Relaxed structures from a DFT study of Sr in place of Hf paired with a vacancy of O at the 180° domain wall on (010) in polar orthorhombic (Pca21) HfO2

They can include metastable forms and reference structures, such as a clean host or a free molecule. Learned potentials proposed many of the starting structures, and made any amorphous part.

The defect with the wall at one place (Hf55O111Sr), relaxed in r2SCAN+rVV10:
167
Lattice="5.0433 5.2312 0 -5.0433 5.2312 0 0.0001 0.0002 35.0619" pbc="T T T"
O -1.253 1.369 0.259
O -3.774 6.477 0.259
O 1.269 6.478 0.259
O -1.253 6.601 0.26
Hf 0.046 2.795 1.171
Hf -2.475 5.051 1.171
Hf 2.568 5.051 1.171
Hf 0.046 8.027 1.172
O -3.122 3.279 2.129
O 1.922 3.278 2.128
O -0.601 4.566 2.128
O -0.601 9.797 2.128
O -0.593 1.951 2.908
O -3.115 5.892 2.908
O 1.928 5.892 2.908
O -0.593 7.183 2.908
Hf 0.055 0.176 3.852
Hf 0.054 5.407 3.852
Hf -2.467 7.667 3.851
Hf 2.576 7.667 3.851
O -1.215 3.855 4.797
O -3.737 3.986 4.797
O 1.306 3.986 4.797
O -1.215 9.086 4.796
O 1.31 1.372 5.232
O -1.212 6.468 5.232
O 3.832 6.468 5.232
O 1.31 6.604 5.232
Hf 0.047 2.787 6.163
Hf -2.474 5.051 6.163
Hf 2.569 5.051 6.163
Hf 0.047 8.019 6.163
O -3.13 3.278 7.12
O 1.913 3.278 7.121
O -0.609 4.559 7.121
O -0.609 9.791 7.121
O -0.619 1.95 7.899
O -3.14 5.886 7.899
O 1.902 5.887 7.899
O -0.619 7.181 7.899
Hf 0.02 0.176 8.844
Hf 0.02 5.408 8.843
Hf -2.501 7.659 8.843
Hf 2.541 7.659 8.843
O 1.238 3.857 9.765
O -1.283 3.978 9.766
O 3.76 3.978 9.765
O 1.239 9.087 9.765
O 1.268 1.364 10.227
O -1.254 6.469 10.227
O 3.789 6.47 10.226
O 1.268 6.595 10.227
Hf -0.038 2.791 11.133
Hf -2.56 5.042 11.134
Hf 2.484 5.042 11.134
Hf -0.038 8.02 11.136
O -1.918 3.271 12.094
O 3.123 3.27 12.092
O 0.604 4.559 12.096
O 0.601 9.792 12.093
O 0.585 1.94 12.869
O -1.939 5.885 12.872
O 3.108 5.888 12.87
O 0.584 7.172 12.871
Hf -0.071 0.172 13.813
Hf -0.073 5.395 13.818
Hf -2.596 7.661 13.811
Hf 2.452 7.661 13.814
O 1.188 3.839 14.765
O -1.33 3.98 14.77
O 3.71 3.982 14.758
O 1.192 9.081 14.754
O 1.187 1.233 15.199
O 1.188 6.461 15.19
O -1.336 6.601 15.192
O 3.71 6.6 15.193
Hf -0.075 2.776 16.142
Hf -2.602 5.048 16.128
Hf 2.446 5.045 16.124
Hf -0.081 8.027 16.108
O -1.938 3.28 17.097
O 3.111 3.279 17.105
O 0.576 4.547 17.086
O 0.559 9.795 17.076
O -1.947 5.906 17.848
O 3.107 5.874 17.843
O 0.59 7.157 17.824
O 0.58 1.931 17.893
Hf -0.072 0.147 18.834
Hf -0.076 5.445 18.782
Hf 2.418 7.64 18.785
Hf -2.594 7.673 18.824
O 1.222 9.104 19.634
O 1.184 3.915 19.704
O -1.325 3.974 19.722
O 3.708 3.97 19.79
O 1.161 6.471 20.217
O -1.354 6.592 20.174
O 3.683 6.596 20.172
O 1.166 1.326 20.306
Hf -0.152 2.888 20.936
Hf -2.588 5.048 21.181
Hf 2.439 5.037 21.183
Hf -0.076 8.012 21.156
O 0.686 9.721 21.892
O 0.609 4.386 22.149
O -1.808 3.314 22.164
O 3.15 3.323 22.195
O 2.918 5.991 22.83
O -2.085 5.957 22.921
O 0.476 7.196 22.937
Sr 0.025 0.156 23.83
Hf 0.003 5.375 23.891
Hf 2.472 7.672 23.924
Hf -2.342 7.742 24.049
O 1.244 3.839 24.739
O -1.261 4.028 24.839
O 3.762 3.93 25.007
O 1.327 8.962 25.017
O 1.253 6.394 25.233
O -1.336 1.485 25.325
O -3.664 6.649 25.322
O -1.179 6.564 25.296
Hf 0.012 2.799 26.232
Hf -2.528 5.068 26.243
Hf 2.543 5.092 26.265
Hf 0.024 8.004 26.3
O -4.355 4.581 27.236
O 0.712 4.559 27.193
O -1.798 3.357 27.269
O -1.812 8.552 27.287
O -1.815 5.938 27.949
O 0.674 1.952 27.973
O 3.22 5.934 27.963
O 0.736 7.151 27.968
Hf 0.006 0.185 28.941
Hf 0.006 5.4 28.923
Hf -2.523 7.679 28.94
Hf 2.55 7.693 28.941
O 1.262 3.859 29.885
O -1.251 4.014 29.905
O 3.789 4.013 29.904
O 1.269 9.084 29.887
O -1.26 1.392 30.317
O -3.784 6.471 30.322
O 1.26 6.47 30.312
O -1.256 6.614 30.304
Hf -0.001 2.799 31.26
Hf -2.525 5.061 31.258
Hf 2.516 5.064 31.255
Hf -0.003 8.025 31.251
O -1.873 3.285 32.217
O -4.392 4.565 32.216
O 0.652 4.567 32.218
O -1.877 8.512 32.213
O 0.65 1.954 32.993
O -1.868 5.898 32.99
O 3.175 5.897 32.99
O 0.651 7.185 32.989
Hf 0.003 0.181 33.936
Hf 0.003 5.414 33.937
Hf -2.519 7.67 33.935
Hf 2.524 7.668 33.936
O -1.222 3.866 34.862
O -3.744 3.983 34.863
O 1.299 3.983 34.863
O -1.222 9.097 34.862

The defect with the wall at one place (Hf55O111Sr), relaxed in r2SCAN+rVV10:
167
Lattice="5.0433 5.2312 0 -5.0433 5.2312 0 0.0001 0.0002 35.0619" pbc="T T T"
O -1.207 1.365 0.216
O -3.729 6.471 0.216
O 1.315 6.47 0.216
O -1.207 6.596 0.216
Hf 0.098 2.792 1.123
Hf -2.424 5.043 1.124
Hf 2.62 5.043 1.124
Hf 0.098 8.021 1.126
O -3.062 3.271 2.082
O 1.978 3.272 2.084
O -0.544 4.56 2.086
O -0.541 9.793 2.082
O -0.525 1.942 2.859
O -3.048 5.889 2.86
O 1.999 5.886 2.862
O -0.524 7.173 2.861
Hf 0.131 0.173 3.803
Hf 0.133 5.396 3.808
Hf -2.392 7.662 3.804
Hf 2.656 7.662 3.802
O -3.65 3.983 4.748
O -1.132 9.082 4.745
O -1.128 3.84 4.755
O 1.39 3.982 4.761
O -1.127 1.234 5.189
O -1.129 6.462 5.181
O -3.65 6.601 5.183
O 1.396 6.602 5.182
Hf 0.135 2.777 6.134
Hf -2.386 5.046 6.115
Hf 2.662 5.05 6.12
Hf 0.141 8.028 6.1
O -3.05 3.279 7.096
O 1.998 3.281 7.089
O -0.516 4.549 7.078
O -0.499 9.796 7.068
O -3.047 5.875 7.835
O 2.007 5.907 7.84
O -0.529 7.158 7.816
O -0.52 1.932 7.886
Hf 0.132 0.147 8.826
Hf 0.136 5.446 8.774
Hf -2.357 7.641 8.776
Hf 2.654 7.674 8.816
O -1.162 9.104 9.627
O -1.124 3.916 9.697
O 1.386 3.976 9.715
O -3.648 3.971 9.783
O -1.101 6.473 10.209
O -3.622 6.597 10.164
O 1.414 6.592 10.166
O -1.106 1.326 10.298
Hf 0.213 2.888 10.929
Hf 0.136 8.012 11.149
Hf -2.378 5.037 11.176
Hf 2.649 5.049 11.173
O -0.625 9.722 11.885
O -0.547 4.387 12.141
O -3.089 3.322 12.187
O 1.869 3.313 12.157
O -2.857 5.991 12.824
O 2.146 5.956 12.914
O -0.415 7.196 12.93
Sr 0.035 0.155 13.823
Hf 0.057 5.375 13.884
Hf -2.412 7.672 13.918
Hf 2.403 7.742 14.042
O -1.183 3.839 14.732
O 1.321 4.027 14.832
O -3.702 3.929 15
O -1.267 8.962 15.011
O -1.193 6.394 15.226
O -1.318 1.417 15.316
O 1.396 1.485 15.318
O 1.239 6.564 15.289
Hf 0.049 2.799 16.225
Hf 2.588 5.068 16.235
Hf -2.482 5.092 16.258
Hf 0.036 8.005 16.294
O -0.652 4.559 17.186
O 4.416 4.581 17.229
O -3.171 3.321 17.28
O 1.858 3.357 17.262
O 1.876 5.938 17.942
O -0.613 1.952 17.966
O -3.159 5.934 17.955
O -0.675 7.151 17.961
Hf 0.055 0.185 18.934
Hf 0.055 5.4 18.916
Hf -2.489 7.694 18.933
Hf 2.584 7.679 18.933
O -1.201 3.86 19.877
O -3.728 4.013 19.896
O 1.312 4.014 19.897
O -1.208 9.085 19.878
O 1.321 1.392 20.309
O -1.199 6.47 20.304
O 3.845 6.471 20.314
O 1.317 6.614 20.296
Hf -2.455 5.064 21.247
Hf 2.586 5.061 21.25
Hf 0.064 8.025 21.243
Hf 0.062 2.8 21.252
O -3.105 3.281 22.204
O 1.934 3.285 22.208
O -0.59 4.567 22.21
O -0.59 9.796 22.207
O -0.589 1.954 22.984
O -3.113 5.897 22.981
O 1.929 5.898 22.981
O -0.59 7.185 22.98
Hf 0.059 0.181 23.927
Hf 0.058 5.415 23.928
Hf -2.462 7.668 23.927
Hf 2.58 7.67 23.927
O 1.284 3.866 24.852
O -1.238 3.984 24.853
O 3.806 3.983 24.853
O 1.284 9.097 24.852
O 1.315 1.37 25.312
O -1.208 6.479 25.311
O 3.836 6.478 25.311
O 1.314 6.602 25.312
Hf 0.015 2.796 26.223
Hf -2.507 5.051 26.223
Hf 2.537 5.051 26.223
Hf 0.015 8.028 26.224
O -1.86 3.279 27.18
O -4.381 4.567 27.18
O 0.662 4.567 27.18
O -1.86 8.51 27.18
O 0.654 1.952 27.959
O -1.867 5.893 27.959
O 3.176 5.893 27.959
O 0.654 7.183 27.959
Hf 0.007 0.177 28.904
Hf 0.007 5.408 28.904
Hf -2.515 7.668 28.903
Hf 2.529 7.667 28.903
O 1.276 3.856 29.848
O -1.245 3.987 29.848
O 3.798 3.987 29.848
O 1.276 9.087 29.848
O -1.249 1.373 30.283
O -3.77 6.469 30.283
O 1.273 6.469 30.283
O -1.249 6.604 30.283
Hf 0.014 2.789 31.215
Hf -2.508 5.052 31.214
Hf 2.536 5.052 31.214
Hf 0.014 8.02 31.214
O -1.852 3.279 32.172
O -4.373 4.561 32.172
O 0.67 4.561 32.172
O -1.852 8.511 32.172
O 0.68 1.951 32.95
O -1.841 5.888 32.95
O 3.201 5.888 32.95
O 0.68 7.182 32.95
Hf 0.041 0.177 33.895
Hf 0.041 5.409 33.895
Hf -2.481 7.66 33.894
Hf 2.562 7.66 33.894
O -1.178 3.858 34.817
O -3.7 3.979 34.817
O 1.343 3.979 34.817
O -1.178 9.088 34.817

The defect with the wall at one place (Hf55O111Sr), relaxed in r2SCAN+rVV10:
167
Lattice="5.0433 5.2312 0 -5.0433 5.2312 0 0.0001 0.0002 35.0619" pbc="T T T"
O -1.275 1.367 0.239
O -3.797 6.475 0.238
O 1.247 6.475 0.238
O -1.275 6.598 0.239
Hf -2.498 5.048 1.15
Hf 2.546 5.048 1.15
Hf 0.024 8.024 1.15
Hf 0.024 2.793 1.15
O -3.144 3.276 2.107
O 1.9 3.276 2.107
O -0.623 4.564 2.107
O -0.623 9.795 2.107
O -0.614 1.949 2.887
O -3.137 5.89 2.886
O 1.907 5.89 2.886
O -0.614 7.18 2.886
Hf 0.033 0.173 3.83
Hf 0.033 5.405 3.83
Hf -2.489 7.665 3.83
Hf 2.554 7.664 3.83
O -1.237 3.853 4.774
O -3.759 3.984 4.774
O 1.284 3.984 4.774
O -1.237 9.083 4.775
O 1.289 1.37 5.21
O -1.233 6.466 5.21
O 3.81 6.466 5.21
O 1.289 6.601 5.21
Hf 0.026 2.787 6.139
Hf -2.496 5.049 6.141
Hf 2.548 5.05 6.141
Hf 0.026 8.016 6.143
O -3.149 3.275 7.097
O 1.892 3.276 7.096
O -0.631 4.557 7.101
O -0.629 9.789 7.099
O -0.638 1.949 7.876
O -3.164 5.885 7.878
O 1.883 5.883 7.879
O -0.64 7.178 7.878
Hf -0.002 0.178 8.82
Hf 0 5.403 8.825
Hf -2.527 7.654 8.819
Hf 2.524 7.657 8.821
O 1.216 3.849 9.743
O -1.301 3.972 9.749
O 3.737 3.974 9.737
O 1.219 9.09 9.734
O 1.246 1.364 10.212
O -1.278 6.467 10.204
O 3.768 6.468 10.204
O 1.247 6.598 10.203
Hf -0.057 2.785 11.128
Hf -2.584 5.042 11.115
Hf 2.465 5.038 11.11
Hf -0.063 8.035 11.093
O 0.551 9.812 12.045
O -1.947 3.263 12.065
O 3.101 3.263 12.072
O 0.567 4.565 12.053
O 3.088 5.86 12.848
O 0.571 7.172 12.83
O 0.562 1.945 12.897
O -1.965 5.893 12.852
Hf -0.07 0.149 13.82
Hf -0.074 5.449 13.769
Hf 2.419 7.638 13.771
Hf -2.592 7.67 13.81
O 1.227 9.11 14.614
O 1.188 3.921 14.685
O -1.322 3.97 14.702
O 3.712 3.964 14.771
O 1.167 6.476 15.206
O -1.348 6.588 15.163
O 3.688 6.592 15.163
O 1.173 1.331 15.293
Hf -0.148 2.889 15.917
Hf -0.073 8.012 16.14
Hf -2.585 5.048 16.164
Hf 2.443 5.036 16.167
O 0.685 9.726 16.871
O -1.807 3.312 17.146
O 0.609 4.386 17.131
O 3.152 3.321 17.177
O 2.913 5.988 17.819
O -2.085 5.955 17.906
O 0.476 7.198 17.923
Sr 0.026 0.154 18.814
Hf 0.006 5.374 18.875
Hf 2.474 7.671 18.909
Hf -2.34 7.741 19.032
O 1.246 3.838 19.722
O -1.259 4.027 19.823
O 3.763 3.928 19.992
O 1.329 8.961 20.002
O 1.255 6.394 20.218
O -1.334 1.484 20.309
O -3.663 6.648 20.306
O -1.177 6.563 20.279
Hf 0.013 2.798 21.215
Hf -2.526 5.068 21.226
Hf 2.544 5.092 21.248
Hf 0.026 8.003 21.284
O -4.351 4.579 22.221
O 0.715 4.557 22.177
O -1.795 3.357 22.254
O -1.809 8.553 22.273
O -1.814 5.938 22.931
O 3.221 5.934 22.945
O 0.675 1.95 22.954
O 0.737 7.149 22.95
Hf 0.003 0.183 23.924
Hf 0.005 5.398 23.906
Hf -2.525 7.679 23.923
Hf 2.548 7.694 23.923
O 1.26 3.854 24.874
O -1.253 4.018 24.894
O 3.787 4.017 24.894
O 1.266 9.079 24.875
O -1.262 1.398 25.296
O -3.786 6.464 25.302
O 1.258 6.462 25.292
O -1.258 6.62 25.283
Hf 0 2.795 26.246
Hf -2.524 5.064 26.244
Hf 2.517 5.067 26.241
Hf -0.002 8.021 26.237
O -1.847 3.301 27.223
O -4.367 4.548 27.222
O 0.677 4.55 27.224
O -1.851 8.528 27.219
O 0.667 1.934 27.957
O -1.852 5.917 27.954
O 3.191 5.916 27.954
O 0.667 7.165 27.953
Hf -0.014 0.173 28.92
Hf -0.014 5.406 28.922
Hf -2.535 7.677 28.92
Hf 2.507 7.676 28.92
O 1.245 3.85 29.875
O -1.276 3.999 29.874
O 3.767 3.999 29.874
O 1.245 9.08 29.875
O -1.282 1.38 30.298
O -3.803 6.468 30.298
O 1.24 6.468 30.299
O -1.282 6.611 30.298
Hf -0.025 2.791 31.236
Hf -2.547 5.055 31.236
Hf 2.497 5.055 31.236
Hf -0.025 8.023 31.237
O -1.896 3.281 32.195
O 3.147 3.281 32.195
O 0.626 4.565 32.196
O 0.626 9.796 32.196
O 0.627 1.952 32.971
O -1.894 5.894 32.971
O 3.15 5.894 32.972
O 0.628 7.183 32.972
Hf -0.02 0.179 33.916
Hf -0.02 5.41 33.916
Hf -2.542 7.665 33.916
Hf 2.502 7.665 33.916
O -1.245 3.862 34.841
O -3.767 3.98 34.842
O 1.277 3.98 34.842
O -1.245 9.094 34.841

The defect with the wall at one place (Hf55O111Sr), relaxed in r2SCAN+rVV10:
167
Lattice="5.0433 5.2312 0 -5.0433 5.2312 0 0.0001 0.0002 35.0619" pbc="T T T"
O -1.274 1.37 0.238
O -3.795 6.479 0.238
O 1.248 6.479 0.238
O -1.274 6.601 0.238
Hf 0.025 2.796 1.15
Hf -2.497 5.052 1.15
Hf 2.547 5.052 1.15
Hf 0.025 8.028 1.15
O -3.145 3.282 2.108
O 1.898 3.282 2.108
O -0.623 4.567 2.108
O -0.624 9.798 2.108
O -0.615 1.953 2.885
O -3.137 5.896 2.885
O 1.907 5.895 2.885
O -0.615 7.184 2.884
Hf 0.035 0.178 3.83
Hf 0.035 5.409 3.83
Hf -2.487 7.671 3.83
Hf 2.556 7.671 3.83
O -1.235 3.855 4.779
O -3.756 3.994 4.781
O 1.287 3.994 4.78
O -1.234 9.085 4.781
O 1.29 1.383 5.206
O -1.232 6.466 5.206
O 3.812 6.466 5.207
O 1.29 6.614 5.206
Hf 0.024 2.79 6.144
Hf -2.498 5.059 6.144
Hf 2.545 5.06 6.146
Hf 0.024 8.02 6.146
O -3.175 3.299 7.121
O 1.867 3.299 7.121
O -0.655 4.551 7.118
O -0.654 9.781 7.121
O -0.657 1.941 7.862
O -3.18 5.913 7.859
O 1.867 5.91 7.86
O -0.658 7.169 7.862
Hf 0.013 0.181 8.822
Hf 0.011 5.404 8.825
Hf -2.511 7.67 8.825
Hf 2.536 7.676 8.826
O -1.253 3.855 9.775
O -3.779 4.001 9.766
O 1.267 3.99 9.774
O -1.253 9.087 9.776
O 1.271 1.378 10.206
O -1.25 6.47 10.202
O 3.794 6.469 10.208
O 1.269 6.606 10.192
Hf 2.532 5.045 11.128
Hf -2.515 5.058 11.146
Hf 0.014 8.028 11.126
Hf 0.007 2.786 11.154
O -3.141 3.261 12.049
O 1.881 3.278 12.092
O -0.65 4.564 12.093
O 4.397 4.566 12.117
O 1.83 5.895 12.846
O -0.636 1.95 12.903
O -3.174 5.889 12.899
O -0.662 7.2 12.863
Hf -0.031 5.449 13.796
Hf 2.472 7.617 13.786
Hf -2.538 7.671 13.829
Hf -0.002 0.139 13.857
O 1.228 9.045 14.621
O 1.188 3.905 14.69
O -1.326 3.971 14.706
O 3.715 3.948 14.77
O -1.309 6.457 15.192
O 3.732 6.455 15.208
O 1.215 6.569 15.233
O 1.227 1.433 15.281
Hf -0.158 2.881 15.914
Hf -0.071 8.012 16.137
Hf -2.585 5.032 16.177
Hf 2.441 5.018 16.179
O 0.617 9.793 16.806
O -1.855 3.273 17.129
O 0.564 4.386 17.12
O 3.123 3.293 17.165
O -2.103 5.926 17.922
O 2.849 5.942 17.866
O 0.446 7.229 17.947
Sr 0.027 0.141 18.811
Hf 0.017 5.376 18.88
Hf 2.472 7.659 18.923
Hf -2.335 7.728 19.032
O 1.255 3.837 19.719
O -1.248 4.016 19.814
O 3.769 3.915 19.992
O 1.335 8.961 20.003
O 1.257 6.398 20.235
O -1.325 1.473 20.311
O -3.66 6.644 20.302
O -1.174 6.55 20.285
Hf 0.021 2.794 21.213
Hf -2.519 5.062 21.225
Hf 2.551 5.084 21.248
Hf 0.03 7.999 21.287
O -1.791 3.351 22.25
O -4.348 4.575 22.221
O 0.719 4.553 22.177
O -1.806 8.548 22.274
O -1.812 5.932 22.933
O 3.222 5.929 22.945
O 0.679 1.946 22.954
O 0.736 7.148 22.956
Hf 0.008 0.18 23.924
Hf 0.009 5.394 23.906
Hf -2.521 7.675 23.925
Hf 2.552 7.691 23.923
O 1.264 3.851 24.874
O -1.249 4.014 24.893
O 3.791 4.013 24.893
O 1.271 9.077 24.875
O -1.257 1.395 25.296
O -3.782 6.461 25.301
O 1.263 6.46 25.293
O -1.253 6.616 25.284
Hf 0.004 2.793 26.246
Hf -2.52 5.062 26.245
Hf 2.521 5.064 26.241
Hf 0.002 8.019 26.237
O -1.843 3.299 27.223
O -4.363 4.547 27.222
O 0.68 4.548 27.224
O -1.847 8.527 27.219
O 0.671 1.933 27.956
O -1.848 5.916 27.954
O 3.195 5.915 27.954
O 0.671 7.165 27.953
Hf -0.01 0.172 28.92
Hf -0.01 5.406 28.921
Hf -2.532 7.677 28.92
Hf 2.51 7.675 28.92
O 1.248 3.85 29.874
O -1.274 3.999 29.873
O 3.77 3.999 29.873
O 1.248 9.081 29.874
O -1.279 1.38 30.298
O -3.8 6.468 30.298
O 1.243 6.469 30.298
O -1.278 6.612 30.298
Hf -0.022 2.792 31.236
Hf -2.544 5.056 31.236
Hf 2.5 5.056 31.236
Hf -0.022 8.024 31.237
O -1.893 3.282 32.195
O 3.15 3.282 32.195
O 0.628 4.566 32.195
O 0.628 9.798 32.195
O 0.63 1.953 32.971
O -1.891 5.896 32.971
O 3.152 5.896 32.971
O 0.63 7.184 32.971
Hf -0.018 0.181 33.916
Hf -0.018 5.412 33.916
Hf -2.54 7.668 33.916
Hf 2.504 7.668 33.916
O -1.243 3.865 34.841
O -3.765 3.984 34.841
O 1.278 3.983 34.841
O -1.243 9.097 34.841

The defect with the wall at one place (Hf55O111Sr), relaxed in r2SCAN+rVV10:
167
Lattice="5.0433 5.2312 0 -5.0433 5.2312 0 0.0001 0.0002 35.0619" pbc="T T T"
O -1.226 1.369 0.236
O -3.748 6.475 0.235
O 1.296 6.475 0.235
O -1.226 6.6 0.236
Hf 0.078 2.795 1.145
Hf -2.443 5.048 1.144
Hf 2.6 5.048 1.144
Hf 0.079 8.026 1.144
O -3.085 3.276 2.104
O 1.959 3.277 2.104
O -0.564 4.564 2.104
O -0.564 9.796 2.104
O -0.545 1.947 2.88
O -3.067 5.893 2.879
O 1.976 5.893 2.88
O -0.545 7.178 2.88
Hf 0.112 0.171 3.824
Hf 0.112 5.403 3.823
Hf -2.409 7.667 3.823
Hf 2.633 7.667 3.823
O -1.15 3.848 4.775
O -3.672 3.989 4.775
O 1.371 3.989 4.775
O -1.151 9.078 4.775
O -1.147 1.23 5.201
O -1.148 6.46 5.201
O -3.669 6.607 5.201
O 1.375 6.606 5.202
Hf 0.115 2.784 6.136
Hf -2.407 5.051 6.137
Hf 2.637 5.051 6.137
Hf 0.115 8.014 6.139
O -3.078 3.289 7.114
O 1.963 3.291 7.116
O -0.56 4.542 7.118
O -0.556 9.775 7.115
O -0.549 1.926 7.852
O -3.073 5.905 7.853
O 1.974 5.902 7.855
O -0.549 7.158 7.854
Hf 0.128 0.17 8.815
Hf 0.13 5.393 8.819
Hf -2.395 7.665 8.816
Hf 2.654 7.665 8.813
O -1.129 3.833 9.774
O -3.65 3.989 9.765
O 1.39 3.987 9.778
O -1.132 9.076 9.763
O -1.126 1.23 10.199
O -1.127 6.457 10.189
O -3.649 6.604 10.193
O 1.397 6.606 10.191
Hf 0.135 2.775 11.149
Hf -2.386 5.046 11.129
Hf 2.662 5.049 11.134
Hf 0.141 8.027 11.114
O -3.054 3.28 12.11
O 1.998 3.28 12.103
O -0.519 4.546 12.093
O -0.502 9.795 12.083
O -3.053 5.873 12.849
O -0.538 7.156 12.828
O -0.521 1.932 12.9
O 2.001 5.908 12.851
Hf 0.126 0.143 13.841
Hf 0.131 5.448 13.787
Hf -2.364 7.637 13.79
Hf 2.648 7.674 13.829
O -1.167 9.098 14.637
O -1.131 3.92 14.712
O 1.378 3.974 14.716
O -3.652 3.966 14.795
O -1.104 6.47 15.23
O -3.627 6.582 15.184
O 1.405 6.596 15.178
O -1.116 1.331 15.303
Hf 0.213 2.883 15.934
Hf -2.378 5.031 16.187
Hf 2.64 5.047 16.18
Hf 0.124 8.019 16.163
O -0.617 9.754 16.879
O 1.899 3.289 17.128
O -3.107 3.331 17.205
O -0.553 4.348 17.167
O 2.074 5.93 17.909
O -2.803 5.985 17.861
O -0.421 7.224 17.961
Sr 0.102 0.119 18.828
Hf 0.001 5.387 18.9
Hf -2.433 7.7 18.935
Hf 2.386 7.693 19.036
O 1.207 3.88 19.765
O -1.313 3.991 19.78
O 3.706 3.897 19.957
O 1.269 8.973 20.051
O -1.31 1.426 20.239
O -1.219 6.454 20.278
O 1.218 6.505 20.294
O 1.388 1.47 20.367
Hf -0.004 2.8 21.218
Hf -2.548 5.07 21.25
Hf 2.516 5.069 21.215
Hf -0.077 7.996 21.298
O -1.838 3.339 22.228
O -4.414 4.586 22.22
O 0.668 4.572 22.174
O 3.163 3.322 22.27
O 3.176 5.935 22.926
O 0.63 1.967 22.975
O -1.857 5.933 22.953
O 0.662 7.176 22.982
Hf -0.031 0.191 23.921
Hf -0.016 5.402 23.913
Hf -2.557 7.678 23.942
Hf 2.512 7.69 23.914
O 1.239 3.86 24.879
O -1.276 4.013 24.884
O 3.763 4.014 24.889
O 1.247 9.087 24.875
O -1.288 1.4 25.291
O -3.808 6.467 25.306
O 1.241 6.464 25.296
O -1.278 6.618 25.296
Hf -0.02 2.795 26.246
Hf -2.538 5.065 26.242
Hf 2.503 5.07 26.244
Hf -0.013 8.024 26.236
O -1.858 3.304 27.22
O -4.377 4.55 27.221
O 0.665 4.551 27.222
O -1.859 8.532 27.218
O 0.664 1.94 27.957
O -1.856 5.914 27.957
O 3.191 5.917 27.955
O 0.667 7.17 27.953
Hf -0.006 0.177 28.92
Hf -0.008 5.41 28.921
Hf -2.529 7.677 28.919
Hf 2.514 7.676 28.921
O 1.259 3.854 29.872
O -1.263 3.999 29.872
O 3.781 3.999 29.872
O 1.259 9.084 29.873
O -1.268 1.382 30.298
O -3.789 6.469 30.298
O 1.254 6.47 30.297
O -1.268 6.614 30.298
Hf -0.004 2.792 31.235
Hf -2.526 5.058 31.235
Hf 2.517 5.058 31.235
Hf -0.005 8.024 31.236
O -1.869 3.285 32.194
O -4.39 4.565 32.194
O 0.653 4.565 32.194
O -1.869 8.516 32.194
O 0.664 1.954 32.969
O -1.857 5.894 32.969
O 3.186 5.894 32.969
O 0.664 7.186 32.969
Hf 0.022 0.182 33.915
Hf 0.022 5.413 33.915
Hf -2.499 7.665 33.914
Hf 2.544 7.665 33.914
O -1.196 3.862 34.837
O -3.718 3.983 34.838
O 1.325 3.983 34.838
O -1.196 9.093 34.837
